Relaxed structures: amorphous Ge40Sb14Si6Te30.8Se9.2

A learned potential made each cell by melting and quenching, and set its density. DFT then relaxed only the atoms.

A cell of the glass (Ge32Sb12Se7Si5Te25), relaxed in r2SCAN-D3:
81
Lattice="13.5082 0 0 0 13.5082 0 0 0 13.5082" pbc="T T T"
Ge 8.97 9.497 0.075
Sb 1.905 5.137 0.456
Te 6.348 9.668 0.464
Sb 1.508 11.697 0.511
Si 11.478 5.892 0.907
Te 8.895 6.819 0.87
Te 12.658 8.069 1.07
Ge 4.411 4.56 1.19
Ge 6.796 2.148 1.623
Ge 7.523 13.261 1.716
Sb 1.917 7.599 1.943
Te 10.03 0.242 2.226
Te 5.177 6.783 2.289
Se 9.573 10.068 2.363
Te 0.525 1.233 2.535
Ge 0.746 3.83 2.51
Ge 7.271 10.78 2.649
Se 11.891 4.472 2.682
Te 4.574 2.579 2.893
Te 8.522 3.633 2.942
Te 3.773 10.577 2.876
Ge 2.501 0.624 4.204
Se 13.428 10.695 4.263
Ge 5.708 9.61 4.431
Sb 2.366 4.663 4.452
Sb 6.631 5.128 4.464
Ge 2.097 11.739 4.505
Te 8.628 7.185 4.59
Ge 9.55 13.44 4.742
Se 7.219 0.561 5.046
Sb 0.96 7.054 4.978
Te 11.128 1.843 5.591
Ge 4.993 7.291 5.69
Sb 9.827 10.978 5.759
Ge 12.403 11.429 6.317
Ge 1.38 0.915 6.417
Te 12.336 5.712 6.443
Ge 1.839 3.254 6.621
Se 5.476 10.965 6.616
Si 12.644 0.291 6.821
Ge 3.065 11.387 6.754
Te 4.446 3.228 6.979
Te 7.941 3.924 7.013
Ge 2.743 7.449 7.027
Si 6.633 12.98 6.955
Ge 8.949 6.674 7.157
Ge 11.437 7.96 7.725
Ge 8.624 11.947 7.946
Te 6.41 7.742 7.962
Ge 2.06 9.585 8.03
Si 13.137 9.843 7.972
Ge 0.488 4.535 8.148
Ge 2.87 13.415 8.109
Sb 5.224 1.039 8.591
Ge 6.541 5.255 8.794
Ge 12.164 0.752 9.103
Te 9.541 0.539 9.244
Sb 1.976 6.336 9.396
Ge 12.35 3.25 9.47
Te 8.138 10.179 9.813
Se 11.903 7.17 10.005
Se 12.225 10.516 9.973
Ge 4.398 5.254 10.089
Ge 10.738 5.115 10.219
Sb 3.42 10.112 10.308
Ge 2.235 12.475 10.314
Ge 8.293 5.095 10.49
Ge 13.279 12.598 10.579
Sb 7.784 2.533 11.109
Te 4.006 3.084 11.408
Te 0.249 3.507 11.68
Sb 9.495 11.745 11.713
Te 5.238 7.09 11.876
Ge 11.451 4.476 12.469
Te 1.753 9.281 12.459
Si 7.295 5.699 12.574
Te 7.157 12.982 12.623
Te 3.151 13.409 12.567
Te 9.944 2.405 12.905
Te 12.572 12.687 13.039
Ge 6.183 3.576 13.115

A cell of the glass (Ge31Sb10Se7Si5Te24), relaxed in r2SCAN-D3:
77
Lattice="13.2745 0 0 0 13.2745 0 0 0 13.2745" pbc="T T T"
Te 12.86 5.071 0.02
Te 7.922 9.255 0.546
Ge 5.848 7.461 0.649
Te 12.292 9.092 0.789
Sb 3.052 8.02 0.955
Ge 4.336 12.205 0.989
Te 2.982 1.129 1.071
Ge 0.746 11.167 1.099
Ge 0.97 3.386 1.602
Te 9.57 5.694 1.84
Te 7.124 1.71 2.039
Ge 6.976 5.833 2.362
Ge 10.135 2.716 2.66
Te 2.964 4.847 2.71
Te 12.834 7.742 3.23
Te 11.312 13.243 3.169
Si 3.863 11.874 3.342
Ge 2.011 8.635 3.452
Ge 1.552 11.149 3.48
Ge 6.569 3.678 3.638
Te 12.591 3.879 3.714
Se 5.62 10.421 3.819
Ge 9.483 11.336 3.943
Te 7.417 7.342 4.536
Ge 9.86 6.014 4.568
Ge 0.136 12.923 4.686
Te 8.914 3.464 5.006
Ge 2.795 3.904 5.129
Sb 4.054 0.258 5.385
Sb 0.632 2.268 5.634
Si 6.023 11.853 5.609
Te 8.207 13.024 5.616
Ge 5.218 3.797 5.734
Sb 3.566 8.023 5.7
Si 5.496 6.24 5.821
Te 10.832 10.02 5.864
Sb 12.828 6.534 6.331
Ge 2.118 5.909 6.493
Ge 12.622 11.684 6.702
Te 1.433 10.098 6.954
Sb 11.73 4.053 7.25
Ge 3.45 11.836 7.44
Se 5.596 10.753 7.563
Se 5.903 7.014 7.971
Ge 5.077 2.786 8.148
Sb 9.416 5.686 8.052
Se 7.423 2.09 8.373
Ge 10.187 0.58 8.554
Sb 12.67 8.257 8.653
Ge 12.262 12.575 8.968
Te 1.063 0.967 9.057
Te 2.464 5.147 9.091
Ge 5.182 5.149 9.294
Ge 8.624 3.674 9.623
Si 2.897 12.61 9.671
Ge 8.231 12.501 9.837
Te 9.42 10.061 9.921
Sb 12.626 4.192 10.049
Se 3.183 8.792 10.002
Te 10.918 6.55 10.301
Ge 1.325 7.328 10.272
Te 10.581 2.203 10.68
Te 4.68 0.692 10.817
Si 2.204 10.685 10.902
Sb 12.822 10.701 10.872
Ge 7.422 8.748 11.039
Se 5.728 10.596 11.063
Ge 5.665 5.923 11.705
Ge 2.778 2.362 11.919
Te 8.043 4.688 12.003
Te 8.502 13.147 12.565
Ge 6.471 2.406 12.762
Ge 0.782 7.339 12.831
Te 12.697 12.773 12.837
Se 4.388 4.144 12.912
Ge 6.537 11.499 13.095
Ge 2.827 10.541 13.238

A cell of the glass (Ge33Sb12Se8Si5Te25), relaxed in r2SCAN-D3:
83
Lattice="13.6123 0 0 0 13.6123 0 0 0 13.6123" pbc="T T T"
Sb 1.978 8.217 0.286
Ge 6.521 10.138 0.362
Ge 3.671 2.546 0.603
Ge 10.119 10.267 0.638
Te 13.473 2.967 0.668
Se 5.932 3.371 0.696
Ge 2.233 4.678 0.656
Ge 9.686 0.818 0.762
Ge 7.101 1.265 0.887
Te 4.302 7.017 1.416
Te 4.477 11.53 1.393
Si 0.03 12.06 1.51
Te 11.756 6.995 1.943
Se 8.175 10.375 2.047
Ge 0.407 0.785 2.131
Te 9.586 3.794 2.268
Ge 11.567 11.265 2.423
Ge 9.1 6.512 2.461
Te 3.01 0.994 2.699
Ge 12.252 4.028 3.018
Ge 10.212 13.376 3.071
Te 6.302 0.447 3.232
Te 1.508 10.972 3.208
Te 12.229 1.263 4.026
Se 0.882 6.923 4.138
Te 3.508 4.022 4.629
Te 7.192 4.602 4.56
Sb 11.409 9.537 4.621
Sb 8.107 1.383 5.178
Se 4.537 7.623 5.156
Si 2.709 6.304 5.344
Se 5.014 11.742 5.323
Te 8.004 8.742 5.502
Sb 8.327 12.046 5.537
Te 10.964 5.811 5.703
Sb 0.937 12.373 5.74
Ge 0.119 8.467 5.837
Sb 3.488 0.152 6.021
Ge 8.407 6.223 6.132
Te 11.167 11.856 6.186
Ge 4.298 9.735 6.511
Te 0.774 3.251 6.578
Ge 1.819 10.052 6.588
Ge 5.34 4.31 6.708
Te 6.237 1.864 7.396
Si 1.856 5.489 7.372
Ge 6.486 9.331 7.624
Se 10.164 2.566 7.722
Ge 7.085 5.602 8.121
Si 11.861 5.776 8.097
Ge 0.182 7.156 8.053
Ge 12.399 3.448 8.317
Sb 7.482 11.742 8.304
Se 3.681 4.981 8.593
Sb 3.209 0.304 8.933
Ge 4.146 11.355 8.935
Ge 1.826 10.523 8.954
Te 0.524 12.809 8.993
Te 9.908 10.5 9.072
Ge 8.715 3.995 9.15
Ge 6.744 7.706 9.497
Ge 10.291 0.89 9.825
Te 10.175 6.13 9.877
Ge 0.954 8.491 10.05
Te 12.507 2.3 10.687
Ge 8.442 9.169 10.738
Ge 4.903 8.078 11.104
Te 8.356 2.384 11.209
Ge 4.587 10.515 11.162
Ge 2.591 7.262 11.482
Te 2.408 4.685 11.607
Sb 6.999 11.492 11.741
Te 12.91 9.533 11.832
Se 3.649 0.899 12.386
Sb 0.692 12.058 12.541
Ge 9.849 8.271 12.628
Te 10.19 12.463 12.647
Sb 11.794 6.408 12.779
Ge 2.933 10.617 13.018
Sb 10.626 3.233 13.1
Ge 5.563 13.324 13.239
Si 5.891 7.9 13.318
Te 8.048 6.479 13.45

A cell of the glass (Ge33Sb12Se7Si5Te25), relaxed in r2SCAN-D3:
82
Lattice="13.555 0 0 0 13.555 0 0 0 13.555" pbc="T T T"
Ge 6.234 5.314 0.48
Te 11.717 5.474 0.909
Si 2.653 6.263 1.002
Te 8.78 8.909 1.026
Ge 3.656 11.845 1.427
Si 2.951 8.484 1.702
Ge 3.414 2.589 1.799
Ge 6.833 7.318 1.78
Ge 0.65 5.259 1.915
Te 10.536 1.293 2.027
Ge 4.339 4.83 2.065
Te 0.817 2.617 2.161
Ge 12.418 9.391 2.158
Ge 9.79 3.904 2.297
Ge 10.778 7.575 2.369
Te 1.024 12.772 2.721
Te 10.769 11.385 2.763
Ge 5.014 8.601 2.911
Te 5.64 11.08 3.114
Ge 1.153 9.072 3.199
Te 4.75 1.102 3.456
Te 7.759 5.794 3.673
Te 0.699 6.592 4.158
Si 11.147 1.46 4.439
Ge 2.609 0.126 4.658
Ge 4.559 5.148 4.667
Ge 10.003 6.935 4.669
Sb 12.815 13.073 4.997
Sb 11.92 3.842 5.153
Se 8.502 8.872 5.24
Sb 9.167 11.535 5.25
Sb 5.089 7.688 5.411
Ge 1.469 9.835 5.551
Te 9.132 1.064 5.947
Se 6.377 4.061 5.933
Te 12.457 9.238 5.879
Te 2.667 3.983 6.284
Ge 2.86 11.769 6.273
Ge 0.991 1.025 6.385
Ge 4.918 10.316 6.42
Sb 2.556 7.686 6.789
Sb 10.039 5.159 6.976
Ge 12.883 2.623 7.335
Sb 11.296 11.369 7.269
Si 4.822 3.297 7.374
Te 5.42 0.889 7.63
Te 7.104 11.304 7.628
Sb 12.682 6.052 7.669
Ge 8.035 8.781 7.684
Ge 10.684 1.552 8.082
Ge 1.844 13.075 8.118
Ge 5.99 7.27 8.251
Se 4.132 9.077 8.498
Ge 10.19 9.441 8.782
Sb 9.335 3.476 9.248
Ge 0.152 4.057 9.221
Ge 3.556 0.612 9.511
Ge 13.348 12.901 9.502
Te 11.782 7.644 9.795
Te 5.47 3.896 9.869
Sb 10.586 13.261 9.984
Se 0.328 10.775 10.678
Ge 2.966 2.821 10.752
Te 11.563 3.91 10.854
Te 4.232 12.049 10.892
Sb 7.96 12.223 10.888
Te 6.406 8.18 11.097
Ge 9.728 10.18 11.074
Te 0.454 1.131 11.545
Ge 5.24 5.863 11.774
Sb 9.091 7.693 11.937
Te 2.668 6.268 12.041
Si 11.96 10.549 12.029
Ge 11.308 1.343 12.124
Ge 0.972 12.288 12.778
Te 4.439 1.992 12.971
Ge 5.078 12.964 13.203
Se 12.687 8.802 13.317
Se 12.01 12.332 13.399
Te 8.344 3.915 13.545
Se 3.378 9.824 13.504
Te 7.69 12.964 13.535

A cell of the glass (Ge32Sb10Se8Si5Te25), relaxed in r2SCAN-D3:
80
Lattice="13.4501 0 0 0 13.4501 0 0 0 13.4501" pbc="T T T"
Te 10.306 13 0.306
Ge 11.917 2.477 0.354
Te 8.861 9.363 0.355
Sb 1.883 13.163 0.457
Ge 11.782 9.186 0.679
Te 1.567 8.611 0.835
Si 6.833 1.164 1.305
Se 6.483 12.345 1.255
Sb 9.469 1.863 1.665
Ge 0.202 1.324 1.77
Ge 8.7 11.565 1.779
Te 8.416 5.27 2.013
Te 5.164 7.748 1.98
Ge 1.033 10.971 2.013
Ge 4.667 4.031 2.352
Ge 12.484 5.684 2.466
Ge 8.885 7.801 2.536
Ge 12.034 11.092 2.503
Ge 1.244 6.804 2.734
Se 11.258 7.705 3.054
Ge 5.632 2.016 3.181
Ge 2.597 4.748 3.297
Ge 6.149 5.687 3.281
Ge 12.457 13.345 3.409
Ge 1.037 2.865 3.493
Te 4.057 0.102 3.893
Sb 7.19 9.139 4.192
Sb 10.265 1.054 4.309
Te 2.165 10.973 4.409
Sb 12.22 3.909 4.495
Sb 8.841 11.702 4.493
Te 0.837 8.052 4.975
Te 11.27 10.401 4.987
Te 7.31 2.501 5.084
Ge 2.096 1.321 5.157
Ge 0.548 12.856 5.353
Ge 2.705 4.782 5.785
Ge 0.405 5.637 5.889
Ge 6.528 5.884 5.886
Te 8.536 7.591 6.097
Ge 5.445 1.603 6.8
Te 4.096 6.752 6.915
Ge 2.487 2.739 7.209
Te 10.079 4.694 7.482
Se 6.155 12.679 7.647
Te 13.23 2.442 7.699
Ge 7.476 4.603 7.858
Sb 13.082 12.48 7.9
Ge 11.507 7.796 8.004
Ge 6.721 9.943 7.965
Se 9.196 10.69 8.011
Te 0.181 9.612 8.083
Se 9.887 1.097 8.238
Te 0.146 6.134 8.4
Ge 8.274 12.845 8.632
Se 6.506 2.655 8.74
Ge 4.416 5.703 9.425
Sb 1.896 13.162 9.618
Te 6.922 6.385 9.652
Sb 3.247 3.253 9.798
Si 10.774 4.687 9.971
Ge 12.851 3.351 10.217
Si 9.925 1.249 10.573
Te 10.692 7.226 10.597
Te 6.505 10.017 10.641
Ge 9.13 10.147 10.639
Te 2.96 10.782 10.603
Ge 0.799 9.17 10.696
Ge 1.367 4.873 10.972
Se 8.421 12.958 11.041
Te 8.999 3.494 11.359
Te 3.509 7.267 11.355
Si 12.042 1.462 11.573
Te 12.328 10.889 11.627
Ge 0.248 13.137 11.73
Te 5.807 1.986 12.623
Sb 5.777 6.409 12.867
Se 2.358 3.78 13.112
Si 4.581 4.096 13.426
Te 12.173 5.044 13.443

A cell of the glass (Ge32Sb12Se7Si4Te25), relaxed in r2SCAN-D3:
80
Lattice="13.4628 0 0 0 13.4628 0 0 0 13.4628" pbc="T T T"
Te 3.3 9.902 0.209
Te 7.904 4.318 0.295
Te 8.656 8.112 0.286
Sb 12.462 9.882 0.443
Ge 12.014 0.064 0.524
Ge 9.812 10.532 0.746
Te 8.431 0.377 1.028
Te 11.998 2.76 1.02
Sb 4.711 6.73 1.164
Sb 11.885 7.217 1.371
Sb 3.108 0.377 1.841
Sb 5.457 3.923 1.752
Ge 9.973 4.433 2.281
Ge 6.843 7.97 2.271
Ge 6.405 10.429 2.278
Ge 2.486 11.241 2.391
Ge 0.003 10.891 2.741
Ge 11.642 12.554 2.86
Te 0.685 6.945 2.991
Sb 8.806 11.446 3.084
Ge 12.405 1.437 3.306
Ge 1.335 1.24 3.721
Ge 4.383 10.437 3.749
Te 5.334 0.609 3.865
Te 8.771 2.647 4.005
Ge 8.257 7.071 4.174
Te 10.407 9.032 4.251
Ge 13.211 8.988 4.302
Te 2.15 3.492 4.708
Te 4.157 7.986 4.658
Si 11.142 2.657 4.917
Se 11.482 4.891 5.057
Se 1.456 12.986 5.389
Ge 4.391 2.445 5.579
Se 5.696 4.44 5.604
Ge 8.962 4.939 5.671
Ge 6.583 8.2 5.726
Sb 4.716 11.979 5.899
Sb 7.345 10.76 6.368
Te 11.341 1.306 7.033
Sb 13.393 9.204 6.99
Ge 10.525 9.707 7.01
Ge 1.637 0.807 7.445
Se 9.822 7.379 7.439
Sb 0.086 3.039 7.703
Ge 2.166 10.757 7.689
Te 0.815 6.667 7.816
Sb 4.254 1.229 7.992
Ge 6.047 4.424 8.093
Te 5.942 7.192 8.171
Te 9.081 3.959 8.584
Ge 11.68 5.169 8.645
Te 6.477 11.151 9.015
Te 3.411 3.728 9.097
Si 8.273 7.682 9.15
Te 0.582 12.556 9.087
Te 3.086 9.401 9.823
Ge 10.266 1.761 10.148
Ge 0.904 7.918 10.17
Ge 8.341 9.791 10.348
Te 11.915 9.013 10.383
Te 12.667 3.054 10.461
Sb 8.745 5.764 10.789
Ge 11.349 6.448 10.8
Te 6.597 1.31 10.978
Ge 5.39 3.797 11.145
Se 3.673 12.932 11.176
Ge 2.009 1.319 11.534
Ge 1.879 11.207 11.62
Te 11.179 12.815 11.611
Te 1.511 6.247 12.039
Se 5.451 7.134 12.059
Si 6.803 9.038 12.159
Ge 8.744 2.066 12.413
Ge 8.726 11.997 12.458
Ge 12.516 5.541 12.776
Te 3.591 3.304 13.135
Ge 5.356 13.333 13.125
Si 5.729 10.802 13.402
Se 0.978 13.449 13.403
